Relaxed structures: P-4m2 AlGaAs2(100) [zincblende (110)] on Fm-3m MgO(100)

3 cells of AlGaAs2(100) on 8 of MgO(100), with [001] along [011]; the film is strained by +4.3% and −1.3% in the plane and −1.3% along its normal. The learned potential PET-MAD placed the film on the substrate, for up to three pairs of terminations. DFT then relaxed up to 6 Å on each side of the interface, with the rest of the substrate held and the rest of the film rigid, and the same atoms of each slab alone.

The strained slab of P-4m2 AlGaAs2(100) [zincblende (110)] alone (18 Al, 36 As and 18 Ga atoms), relaxed in r2SCAN+rVV10:
72
Lattice="5.9181 0 0 0 11.8363 0 0 0 35.84" pbc="T T F"
As 2.713 2.956 6.868
As 2.713 6.901 6.868
As 2.713 10.847 6.868
Al 3.924 0.983 7.539
Al 3.924 4.929 7.539
Al 3.923 8.874 7.539
As 5.836 0.985 9.035
Ga 1.4 2.958 8.962
As 5.837 4.93 9.035
Ga 1.4 6.903 8.962
As 5.836 8.876 9.035
Ga 1.4 10.848 8.962
Al 4.335 0.986 11.024
As 2.84 2.959 10.998
Al 4.335 4.931 11.024
As 2.84 6.904 10.998
Al 4.334 8.877 11.024
As 2.84 10.85 10.999
As 5.817 0.988 12.987
Ga 1.382 2.958 12.988
As 5.817 4.934 12.987
Ga 1.382 6.903 12.988
As 5.817 8.879 12.987
Ga 1.382 10.849 12.988
Al 4.341 0.972 14.96
As 2.867 2.943 14.96
Al 4.341 4.917 14.96
As 2.867 6.889 14.96
Al 4.341 8.862 14.96
As 2.867 10.834 14.96
As 5.817 0.988 16.932
Ga 1.382 2.958 16.933
As 5.817 4.934 16.932
Ga 1.382 6.903 16.933
As 5.817 8.879 16.932
Ga 1.382 10.849 16.933
Al 4.341 0.972 18.905
As 2.867 2.943 18.905
Al 4.341 4.917 18.905
As 2.867 6.889 18.905
Al 4.341 8.862 18.905
As 2.867 10.834 18.905
As 5.817 0.988 20.877
Ga 1.382 2.958 20.878
As 5.817 4.934 20.877
Ga 1.382 6.903 20.878
As 5.817 8.879 20.877
Ga 1.382 10.849 20.878
Al 4.341 0.972 22.85
As 2.867 2.943 22.85
Al 4.341 4.917 22.85
As 2.867 6.889 22.85
Al 4.341 8.862 22.85
As 2.867 10.834 22.85
As 5.795 0.973 24.839
Ga 1.37 2.945 24.802
As 5.795 4.918 24.839
Ga 1.37 6.89 24.802
As 5.795 8.863 24.839
Ga 1.37 10.836 24.802
As 2.882 2.941 26.778
As 2.882 6.886 26.778
As 2.882 10.832 26.778
Al 4.356 0.968 26.884
Al 4.356 4.913 26.884
Al 4.356 8.858 26.884
Ga 0.966 2.938 28.272
Ga 0.966 6.883 28.272
Ga 0.966 10.829 28.272
As 5.686 0.964 28.963
As 5.686 4.91 28.963
As 5.686 8.855 28.963

The interface (18 Al, 36 As, 18 Ga, 72 Mg and 72 O atoms), relaxed in r2SCAN+rVV10:
216
Lattice="5.9181 0 0 0 11.8363 0 0 0 56" pbc="T T F"
Mg 2.956 0 7.098
Mg 5.915 0 7.098
O 1.477 1.479 7.083
O 4.436 1.479 7.083
Mg 2.956 2.959 7.098
Mg 5.915 2.959 7.098
O 1.477 4.438 7.083
O 4.436 4.438 7.083
Mg 2.956 5.918 7.098
Mg 5.915 5.918 7.098
O 1.477 7.397 7.083
O 4.436 7.397 7.083
Mg 2.956 8.877 7.098
Mg 5.915 8.877 7.098
O 1.477 10.357 7.083
O 4.436 10.357 7.083
O 2.956 0 9.206
O 5.915 0 9.206
Mg 1.477 1.479 9.187
Mg 4.436 1.479 9.187
O 2.956 2.959 9.206
O 5.915 2.959 9.206
Mg 1.477 4.439 9.187
Mg 4.436 4.439 9.187
O 2.956 5.918 9.206
O 5.915 5.918 9.206
Mg 1.477 7.397 9.187
Mg 4.436 7.397 9.187
O 2.956 8.877 9.206
O 5.915 8.877 9.206
Mg 1.477 10.357 9.187
Mg 4.436 10.357 9.187
Mg 2.957 0 11.281
Mg 5.916 0 11.281
O 1.478 1.479 11.299
O 4.437 1.479 11.299
Mg 2.957 2.959 11.281
Mg 5.916 2.959 11.281
O 1.478 4.438 11.299
O 4.437 4.438 11.299
Mg 2.957 5.918 11.281
Mg 5.916 5.918 11.281
O 1.478 7.397 11.299
O 4.437 7.397 11.299
Mg 2.957 8.877 11.281
Mg 5.916 8.877 11.281
O 1.478 10.356 11.299
O 4.437 10.356 11.299
O 0 0 13.381
O 2.959 0 13.381
Mg 1.48 1.48 13.381
Mg 4.439 1.48 13.381
O 0 2.959 13.381
O 2.959 2.959 13.381
Mg 1.48 4.439 13.381
Mg 4.439 4.439 13.381
O 0 5.918 13.381
O 2.959 5.918 13.381
Mg 1.48 7.398 13.381
Mg 4.439 7.398 13.381
O 0 8.877 13.381
O 2.959 8.877 13.381
Mg 1.48 10.357 13.381
Mg 4.439 10.357 13.381
Mg 0 0 15.474
Mg 2.959 0 15.474
O 1.48 1.48 15.474
O 4.439 1.48 15.474
Mg 0 2.959 15.474
Mg 2.959 2.959 15.474
O 1.48 4.439 15.474
O 4.439 4.439 15.474
Mg 0 5.918 15.474
Mg 2.959 5.918 15.474
O 1.48 7.398 15.474
O 4.439 7.398 15.474
Mg 0 8.877 15.474
Mg 2.959 8.877 15.474
O 1.48 10.357 15.474
O 4.439 10.357 15.474
O 0 0 17.566
O 2.959 0 17.566
Mg 1.48 1.48 17.566
Mg 4.439 1.48 17.566
O 0 2.959 17.566
O 2.959 2.959 17.566
Mg 1.48 4.439 17.566
Mg 4.439 4.439 17.566
O 0 5.918 17.566
O 2.959 5.918 17.566
Mg 1.48 7.398 17.566
Mg 4.439 7.398 17.566
O 0 8.877 17.566
O 2.959 8.877 17.566
Mg 1.48 10.357 17.566
Mg 4.439 10.357 17.566
O 1.48 1.475 19.67
O 4.438 1.475 19.669
Mg 2.96 2.956 19.662
Mg 5.917 2.956 19.662
O 1.48 4.438 19.663
O 4.438 4.438 19.662
Mg 2.96 5.92 19.662
Mg 5.917 5.921 19.662
O 1.48 7.402 19.67
O 4.438 7.402 19.668
Mg 2.96 8.88 19.669
Mg 5.917 8.88 19.67
O 1.481 10.357 19.677
O 4.438 10.357 19.675
Mg 2.96 11.834 19.67
Mg 5.917 11.834 19.67
O 5.915 5.921 21.749
Mg 1.482 1.477 21.771
Mg 4.436 1.478 21.773
O 2.962 2.957 21.76
O 5.915 2.956 21.75
Mg 1.48 4.438 21.752
Mg 4.438 4.439 21.756
O 2.962 5.92 21.759
Mg 1.482 7.4 21.769
Mg 4.437 7.399 21.771
O 2.964 8.879 21.787
O 5.914 8.88 21.777
Mg 1.483 10.357 21.787
Mg 4.435 10.357 21.787
O 2.964 11.834 21.788
O 5.914 11.834 21.779
Mg 0.006 2.968 23.821
Mg 2.952 2.969 23.847
O 1.469 4.439 23.845
Mg 0.006 5.91 23.819
Mg 2.952 5.909 23.845
Mg 0.008 0.008 23.861
Mg 2.949 0.009 23.904
O 1.471 1.495 23.876
O 4.447 1.497 23.914
O 4.447 4.439 23.869
O 1.471 7.382 23.874
O 4.447 7.38 23.911
Mg 0.007 8.869 23.86
Mg 2.949 8.867 23.902
O 1.473 10.356 23.904
O 4.448 10.356 23.955
As 2.967 0.463 26.884
As 2.979 4.415 26.871
As 2.967 8.37 26.884
Ga 4.197 2.435 27.498
Ga 4.196 6.397 27.5
Ga 4.201 10.335 27.488
Al 1.636 0.462 28.947
Al 1.643 4.415 28.941
Al 1.636 8.37 28.947
As 0.169 2.441 29.015
As 0.169 6.391 29.015
As 0.162 10.335 29.02
As 3.081 0.472 30.974
Ga 4.569 2.445 30.995
As 3.078 4.416 30.975
Ga 4.569 6.387 30.995
As 3.081 8.36 30.974
Ga 4.566 10.334 30.996
Al 1.613 0.469 32.957
As 0.139 2.441 32.956
Al 1.613 4.414 32.957
As 0.139 6.386 32.956
Al 1.613 8.36 32.957
As 0.139 10.331 32.956
As 3.089 0.486 34.929
Ga 4.572 2.455 34.929
As 3.089 4.431 34.929
Ga 4.572 6.4 34.929
As 3.089 8.376 34.929
Ga 4.572 10.346 34.929
Al 1.613 0.469 36.902
As 0.139 2.441 36.901
Al 1.613 4.414 36.902
As 0.139 6.386 36.901
Al 1.613 8.36 36.902
As 0.139 10.331 36.901
As 3.089 0.486 38.874
Ga 4.572 2.455 38.874
As 3.089 4.431 38.874
Ga 4.572 6.4 38.874
As 3.089 8.376 38.874
Ga 4.572 10.346 38.874
Al 1.613 0.469 40.847
As 0.139 2.441 40.846
Al 1.613 4.414 40.847
As 0.139 6.386 40.846
Al 1.613 8.36 40.847
As 0.139 10.331 40.846
As 3.089 0.486 42.819
Ga 4.572 2.455 42.819
As 3.089 4.431 42.819
Ga 4.572 6.4 42.819
As 3.089 8.376 42.819
Ga 4.572 10.346 42.819
Al 1.604 0.484 44.78
As 0.119 2.457 44.8
Al 1.604 4.429 44.78
As 0.119 6.402 44.8
Al 1.604 8.374 44.78
As 0.119 10.347 44.8
As 3.104 0.479 46.759
Ga 4.588 2.451 46.834
As 3.104 4.424 46.759
Ga 4.588 6.397 46.834
As 3.104 8.37 46.759
Ga 4.588 10.342 46.834
Al 1.2 0.478 48.272
Al 1.2 4.423 48.272
Al 1.2 8.369 48.272
As 5.9 2.449 48.928
As 5.9 6.394 48.928
As 5.9 10.34 48.928

The strained slab of P-4m2 AlGaAs2(100) [zincblende (110)] alone (18 Al, 36 As and 18 Ga atoms), relaxed in r2SCAN+rVV10:
72
Lattice="5.9181 0 0 0 11.8363 0 0 0 35.84" pbc="T T F"
As 2.948 0.464 6.878
As 2.947 4.409 6.877
As 2.947 8.355 6.877
Ga 4.146 2.438 7.569
Ga 4.146 6.383 7.569
Ga 4.146 10.328 7.569
Al 1.618 0.467 8.958
Al 1.618 4.412 8.957
Al 1.618 8.358 8.958
As 0.145 2.44 9.062
As 0.145 6.385 9.063
As 0.145 10.331 9.063
As 3.057 0.472 11.002
Ga 4.551 2.444 11.039
As 3.057 4.417 11.002
Ga 4.551 6.389 11.039
As 3.057 8.363 11.002
Ga 4.551 10.335 11.039
Al 1.604 0.471 12.991
As 0.13 2.443 12.991
Al 1.604 4.416 12.991
As 0.13 6.388 12.991
Al 1.604 8.362 12.991
As 0.13 10.333 12.991
As 3.08 0.488 14.963
Ga 4.563 2.457 14.964
As 3.08 4.433 14.963
Ga 4.563 6.403 14.964
As 3.08 8.379 14.963
Ga 4.563 10.348 14.964
Al 1.604 0.471 16.936
As 0.13 2.443 16.936
Al 1.604 4.416 16.936
As 0.13 6.388 16.936
Al 1.604 8.362 16.936
As 0.13 10.333 16.936
As 3.08 0.488 18.908
Ga 4.563 2.457 18.909
As 3.08 4.433 18.908
Ga 4.563 6.403 18.909
As 3.08 8.379 18.908
Ga 4.563 10.348 18.909
Al 1.604 0.471 20.881
As 0.13 2.443 20.881
Al 1.604 4.416 20.881
As 0.13 6.388 20.881
Al 1.604 8.362 20.881
As 0.13 10.333 20.881
As 3.08 0.488 22.853
Ga 4.563 2.457 22.854
As 3.08 4.433 22.853
Ga 4.563 6.403 22.854
As 3.08 8.379 22.853
Ga 4.563 10.348 22.854
Al 1.595 0.486 24.815
As 0.11 2.459 24.834
Al 1.595 4.431 24.815
As 0.11 6.404 24.834
Al 1.595 8.377 24.815
As 0.11 10.35 24.834
As 3.095 0.481 26.793
As 3.095 4.427 26.793
As 3.095 8.372 26.793
Ga 4.58 2.453 26.869
Ga 4.58 6.399 26.869
Ga 4.58 10.344 26.869
Al 1.191 0.48 28.306
Al 1.191 4.426 28.306
Al 1.191 8.371 28.306
As 5.891 2.451 28.963
As 5.891 6.396 28.963
As 5.891 10.342 28.963
